Relaxed surfaces of Cu2HgSiTe4 (I-42m)

Miller indices refer to the conventional cell with roughly a = 6.2 Å, c = 12.0 Å. A slab's termination, or an adsorbate's site, needn't be the most stable one. Unless it was free, the lattice is the bulk crystal's, which may come from another functional.

A (001) slab with CO added as an adsorbate (1 C, 4 Cu, 2 Hg, 1 O, 2 Si and 8 Te atoms), relaxed in r2SCAN with the first 9 atoms held:
18
Lattice="6.1517 0 0 0 6.1517 0 0 0 26.1037" pbc="T T F"
Cu 0 3.076 7.122
Te 1.871 1.558 7.209
Te 4.28 4.594 7.209
Hg 0 0 8.755
Si 3.076 3.076 8.872
Te 4.518 1.668 10.444
Te 1.633 4.484 10.444
Cu 3.076 0 11.762
Cu 0 3.076 11.841
Te 1.44 1.419 13.161
Te 4.723 4.743 13.162
Si 0.01 0.013 14.728
Hg 3.087 3.071 14.838
Te 4.786 1.384 16.364
Te 1.209 4.64 16.368
Cu 3.473 5.478 17.049
C 4.192 4.569 18.465
O 4.579 4.126 19.437

A (001) slab with CO added as an adsorbate (1 C, 4 Cu, 2 Hg, 1 O, 2 Si and 8 Te atoms), relaxed in r2SCAN with the first 9 atoms held:
18
Lattice="6.1517 0 0 0 6.1517 0 0 0 26.1037" pbc="T T F"
Cu 0 3.076 7.122
Te 1.871 1.558 7.209
Te 4.28 4.594 7.209
Hg 0 0 8.755
Si 3.076 3.076 8.872
Te 4.518 1.668 10.444
Te 1.633 4.484 10.444
Cu 3.076 0 11.762
Cu 0 3.076 11.841
Te 1.444 1.421 13.144
Te 4.728 4.76 13.179
Si 0.037 6.143 14.757
Hg 2.998 2.868 14.966
Cu 3.639 5.434 15.524
Te 4.859 1.325 16.435
Te 1.347 4.766 16.416
C 2.132 1.963 18.769
O 1.631 1.468 19.648

A (001) slab (4 Cu, 2 Hg, 2 Si and 8 Te atoms), relaxed in r2SCAN with the first 9 atoms held:
16
Lattice="6.1517 0 0 0 6.1517 0 0 0 26.1037" pbc="T T F"
Cu 0 3.076 7.122
Te 1.871 1.558 7.209
Te 4.28 4.594 7.209
Hg 0 0 8.755
Si 3.076 3.076 8.872
Te 4.518 1.668 10.444
Te 1.633 4.484 10.444
Cu 3.076 0 11.762
Cu 0 3.076 11.841
Te 1.447 1.412 13.163
Te 4.714 4.75 13.159
Si 0 0.01 14.73
Hg 3.075 3.09 14.855
Te 4.942 1.523 16.393
Te 1.197 4.641 16.397
Cu 3.076 6.148 16.482

A (001) slab (4 Cu, 2 Hg, 2 Si and 8 Te atoms), relaxed in HSE06+D4 with the first 9 atoms held:
16
Lattice="6.1517 0 0 0 6.1517 0 0 0 26.1037" pbc="T T F"
Cu 0 3.076 7.122
Te 1.871 1.558 7.209
Te 4.28 4.594 7.209
Hg 0 0 8.755
Si 3.076 3.076 8.872
Te 4.518 1.668 10.444
Te 1.633 4.484 10.444
Cu 3.076 0 11.762
Cu 0 3.076 11.841
Te 1.437 1.398 13.131
Te 4.715 4.754 13.131
Si 0 0 14.668
Hg 3.076 3.076 14.74
Te 4.952 1.537 16.277
Te 1.2 4.615 16.277
Cu 3.076 0 16.402

A (001) slab with CO added as an adsorbate (1 C, 4 Cu, 2 Hg, 1 O, 2 Si and 8 Te atoms), relaxed in HSE06+D4 with the first 9 atoms held:
18
Lattice="6.1517 0 0 0 6.1517 0 0 0 26.1037" pbc="T T F"
Cu 0 3.076 7.122
Te 1.871 1.558 7.209
Te 4.28 4.594 7.209
Hg 0 0 8.755
Si 3.076 3.076 8.872
Te 4.518 1.668 10.444
Te 1.633 4.484 10.444
Cu 3.076 0 11.762
Cu 0 3.076 11.841
Te 1.445 1.416 13.132
Te 4.728 4.754 13.141
Si 0.018 0.017 14.662
Hg 3.086 3.064 14.752
Te 4.825 1.424 16.261
Te 1.223 4.639 16.258
Cu 3.484 5.522 16.916
C 4.256 4.527 18.308
O 4.652 4.049 19.247

A (001) slab (6 Cu, 3 Hg, 3 Si and 12 Te atoms), relaxed in r2SCAN+rVV10:
24
Lattice="6.0444 0 0 0 6.0444 0 0 0 31.8088" pbc="T T F"
Cu 0 3.022 8.22
Te 1.858 1.499 8.273
Te 4.186 4.545 8.273
Hg 0 0 9.845
Si 3.022 3.022 9.947
Te 4.442 1.636 11.54
Te 1.602 4.409 11.54
Cu 3.022 0 12.887
Cu 0 3.022 12.939
Te 1.397 1.384 14.291
Te 4.647 4.66 14.291
Si 0 0 15.904
Hg 3.022 3.022 15.904
Te 4.647 1.384 17.518
Te 1.397 4.66 17.518
Cu 3.022 0 18.922
Cu 0 3.022 18.869
Te 1.602 1.636 20.269
Te 4.442 4.409 20.269
Si 3.022 3.022 21.862
Hg 0 0 21.964
Te 4.186 1.499 23.535
Te 1.858 4.545 23.535
Cu 0 3.022 23.589

A (101) slab (12 Cu, 6 Hg, 6 Si and 24 Te atoms), relaxed in r2SCAN+rVV10 with the first 22 atoms held:
48
Lattice="7.2447 0 0 -2.2017 10.9867 0 0 0 30.3702" pbc="T T F"
Te 1.262 4.271 11.764
Te 3.783 9.765 11.764
Hg 4.723 1.157 12.5
Hg 0 6.651 12.5
Te 2.096 0.563 13.236
Te 4.618 6.056 13.236
Cu 1.101 2.82 13.843
Cu 3.622 8.313 13.843
Te 5.985 2.378 14.671
Te 1.262 7.872 14.671
Si 4.723 4.483 15.185
Si 0 9.976 15.185
Te 2.305 4.068 15.699
Te 4.826 9.561 15.699
Cu 5.824 0.652 16.528
Cu 1.101 6.145 16.528
Te 5.985 5.429 17.134
Te 1.262 10.922 17.134
Hg 2.202 2.315 17.87
Hg 4.723 7.808 17.87
Te 6.82 1.72 18.606
Te 2.096 7.214 18.606
Te 2.202 9.997 7.612
Te 0.026 4.841 7.655
Hg 6.726 0.155 8.101
Cu 3.981 1.169 8.805
Cu -1.156 6.637 8.948
Te 3.6 6.543 9.015
Te 1.47 1.369 9.324
Si 0.049 3.517 9.674
Si 2.509 8.626 9.826
Te 4.876 2.929 10.303
Te 0.008 8.399 10.285
Cu 3.604 5.054 11.077
Cu -1.114 10.532 11.114
Cu 5.959 4.027 19.29
Cu 1.125 9.486 19.271
Te 3.534 3.545 20.009
Te -1.259 9.015 20.1
Si 2.106 5.568 20.562
Si 6.99 0.238 20.675
Te 2.228 10.961 21.074
Te -0.173 4.995 21.362
Cu 5.519 6.956 21.418
Cu 2.67 1.789 21.522
Hg 2.632 8.669 22.305
Te 3.454 6.199 22.683
Te 0.665 1.103 22.767

A (102) slab (10 Cu, 5 Hg, 5 Si and 20 Te atoms), relaxed in r2SCAN+rVV10:
40
Lattice="6.0444 0 0 0 16.823 0 0 0 22.985" pbc="T T F"
Te 1.753 2.387 6.742
Te 1.428 6.451 6.997
Te 1.427 10.527 7.057
Te 1.63 14.569 7.179
Hg 0.375 0.268 7.662
Cu 0.523 4.26 7.797
Si 0.401 8.491 7.904
Cu 0.281 12.588 7.885
Cu 2.698 2.078 9.081
Te 4.253 12.464 9.231
Te 4.613 3.869 9.317
Cu 2.716 10.392 9.282
Si 2.932 14.635 9.311
Hg 2.922 6.063 9.421
Te 4.233 16.813 9.411
Te 4.532 8.517 9.466
Te 1.316 1.988 11.264
Cu 5.874 16.74 11.341
Te 1.506 14.799 11.444
Si 5.918 4.068 11.492
Te 1.506 10.16 11.541
Hg 5.945 12.479 11.492
Cu 5.874 8.219 11.644
Te 1.316 6.148 11.721
Te 4.532 16.442 13.519
Hg 2.922 2.073 13.564
Te 4.233 8.146 13.574
Te 4.613 4.267 13.668
Si 2.932 10.324 13.674
Cu 2.716 14.566 13.703
Te 4.253 12.495 13.754
Cu 2.698 6.058 13.904
Cu 0.281 12.371 15.1
Si 0.401 16.468 15.081
Cu 0.523 3.876 15.188
Hg 0.375 7.868 15.323
Te 1.63 10.39 15.806
Te 1.427 14.432 15.928
Te 1.428 1.685 15.988
Te 1.753 5.749 16.243

A (103) slab (8 Cu, 4 Hg, 4 Si and 16 Te atoms), relaxed in r2SCAN+rVV10 with the first 12 atoms held:
32
Lattice="6.0444 0 0 -3.0222 10.7899 0 0 0 27.1101" pbc="T T F"
Hg 3.022 0.632 11.226
Te 4.658 2.854 11.652
Cu 3.022 4.757 12.045
Te -1.636 6.87 12.303
Si 3.022 8.882 12.865
Te 1.386 0.104 13.426
Cu 0 2.217 13.684
Te 1.636 4.121 14.077
Hg 0 6.343 14.503
Te 1.636 8.565 14.929
Cu 0 10.468 15.322
Te 4.408 1.791 15.58
Te 4.902 3.525 7.348
Te -1.038 7.914 7.818
Cu 3.153 2.047 8.082
Hg 3.44 5.801 8.461
Te 1.237 0.903 8.984
Cu -2.463 9.194 9.33
Si 0.047 3.104 9.534
Te 1.337 5.217 10.17
Cu -0.275 7.323 10.177
Te 1.574 9.089 10.788
Si 3.006 3.809 16.2
Te 4.382 5.882 16.742
Cu 2.893 7.927 17.086
Te -1.443 9.847 17.346
Hg -0.008 1.482 17.889
Cu 0.429 5.574 18.033
Te 1.811 3.52 18.397
Si 0.472 9.638 18.901
Te 1.533 7.466 19.223
Te 4.408 0.723 20.088

A (101) slab (12 Cu, 6 Hg, 6 Si and 24 Te atoms), relaxed in r2SCAN+rVV10:
48
Lattice="6.0444 0 0 0 13.1684 0 0 0 30.3702" pbc="T T F"
Te 4.754 4.712 7.537
Te 1.947 10.985 7.656
Hg 0.08 12.809 8.087
Cu 3.185 3.351 8.807
Te 1.563 7.137 8.936
Cu 0.454 9.368 8.911
Te 4.095 0.933 9.194
Si 5.958 5.363 9.579
Si 3.056 11.802 9.832
Te 1.232 3.269 10.301
Te 4.459 9.732 10.285
Cu 5.892 1.246 11.03
Cu 2.927 7.777 10.969
Te 4.663 6.055 11.679
Te 1.508 12.576 11.7
Hg 2.984 3.937 12.393
Hg 5.999 10.353 12.592
Te 4.577 1.7 13.196
Te 1.647 8.223 13.158
Cu 6.032 6.401 13.794
Cu 2.918 13.028 13.787
Te 1.387 4.471 14.686
Te 4.313 11.086 14.687
Si 5.995 2.443 15.178
Si 2.973 8.986 15.192
Te 1.29 0.344 15.683
Te 4.409 6.958 15.684
Cu 3.01 5.028 16.576
Cu 5.94 11.569 16.583
Te 4.67 3.206 17.212
Te 1.555 9.729 17.174
Hg 2.977 1.076 17.778
Hg 6.006 7.493 17.977
Te 1.641 5.375 18.691
Te 4.531 12.021 18.67
Cu 2.87 10.183 19.34
Cu 5.949 3.653 19.401
Te 1.437 1.697 20.085
Te 4.254 8.16 20.069
Si 0.034 12.796 20.538
Si 2.936 6.066 20.791
Te 1.072 10.496 21.176
Te 4.585 4.292 21.434
Cu 3.476 2.061 21.459
Cu 0.162 8.078 21.563
Hg 3.103 11.788 22.283
Te 4.97 0.444 22.714
Te 1.731 6.717 22.833

A (103) slab (16 Cu, 8 Hg, 8 Si and 32 Te atoms), relaxed in r2SCAN+rVV10:
64
Lattice="6.0444 0 0 0 21.5798 0 0 0 27.3676" pbc="T T F"
Te 1.827 5.201 7.114
Te 3.726 15.568 7.721
Te 1.872 9.103 8.185
Te 4.331 20.193 8.174
Si 1.307 3.121 8.349
Cu 0.542 6.962 8.405
Hg 2.631 0.901 8.535
Cu 3.241 17.908 8.479
Te 4.973 2.923 9.113
Te 1.575 14.169 9.13
Hg 0.829 11.487 9.166
Cu 2.875 4.66 9.428
Cu 5.518 15.718 9.471
Te 0.931 17.795 9.563
Te 4.498 6.679 9.79
Si 3.198 8.826 10.313
Si 5.675 19.846 10.321
Te 4.473 10.991 10.801
Te 1.235 0.07 11.009
Cu 2.802 13 11.041
Cu 5.9 2.169 11.347
Te 1.64 4.028 11.61
Te 4.488 14.873 11.63
Hg 2.694 17.226 11.689
Hg 0.107 6.36 12.062
Te 1.735 8.621 12.436
Te 4.407 19.319 12.445
Cu 5.996 10.467 12.793
Cu 2.858 21.252 12.942
Te 1.415 12.535 13.11
Te 4.333 1.72 13.255
Si 6.037 14.593 13.618
Si 3.015 3.803 13.75
Te 1.311 16.676 14.112
Te 4.438 5.861 14.258
Cu 5.88 18.724 14.425
Cu 2.974 7.929 14.574
Te 4.757 9.775 14.932
Te 1.385 20.657 14.922
Hg 3.13 12.036 15.305
Hg 5.716 1.17 15.679
Te 1.466 3.523 15.737
Te 4.662 14.368 15.757
Cu 2.878 16.227 16.021
Cu 5.824 5.396 16.327
Te 4.257 18.326 16.358
Te 1.45 7.405 16.567
Si 2.653 20.13 17.046
Si 0.175 9.57 17.055
Te 1.476 11.717 17.578
Te 3.953 0.601 17.804
Cu 2.496 2.678 17.897
Cu 5.897 13.736 17.94
Te 4.598 4.227 18.238
Hg 3.851 6.909 18.202
Te 1.95 15.473 18.255
Hg 5.653 17.495 18.833
Cu 0.219 0.488 18.889
Cu 3.564 11.434 18.963
Si 4.329 15.275 19.019
Te 4.894 9.293 19.183
Te 1.309 19.783 19.194
Te 0.704 2.828 19.647
Te 4.849 13.195 20.254

A (001) slab (8 Cu, 4 Hg, 4 Si and 16 Te atoms), relaxed in r2SCAN+rVV10 with the first 10 atoms held:
32
Lattice="6.0444 0 0 0 6.0444 0 0 0 37.6584" pbc="T T F"
Si 0 0 15.904
Hg 3.022 3.022 15.904
Te 4.658 1.386 17.467
Te 1.386 4.658 17.467
Cu 3.022 0 18.829
Cu 0 3.022 18.829
Te 1.636 1.636 20.191
Te 4.408 4.408 20.191
Hg 0 0 21.754
Si 3.022 3.022 21.754
Cu 0 3.022 8.214
Te 1.859 1.5 8.27
Te 4.186 4.545 8.27
Hg 0 0 9.84
Si 3.022 3.022 9.944
Te 4.443 1.635 11.537
Te 1.602 4.409 11.537
Cu 3.022 0 12.881
Cu 0 3.022 12.939
Te 1.398 1.382 14.286
Te 4.646 4.662 14.286
Te 4.42 1.64 23.372
Te 1.624 4.404 23.372
Cu 3.022 0 24.719
Cu 0 3.022 24.777
Te 1.421 1.387 26.122
Te 4.624 4.658 26.122
Si 0 0 27.714
Hg 3.022 3.022 27.819
Cu 3.022 0 29.444
Te 4.881 1.522 29.388
Te 1.164 4.522 29.388
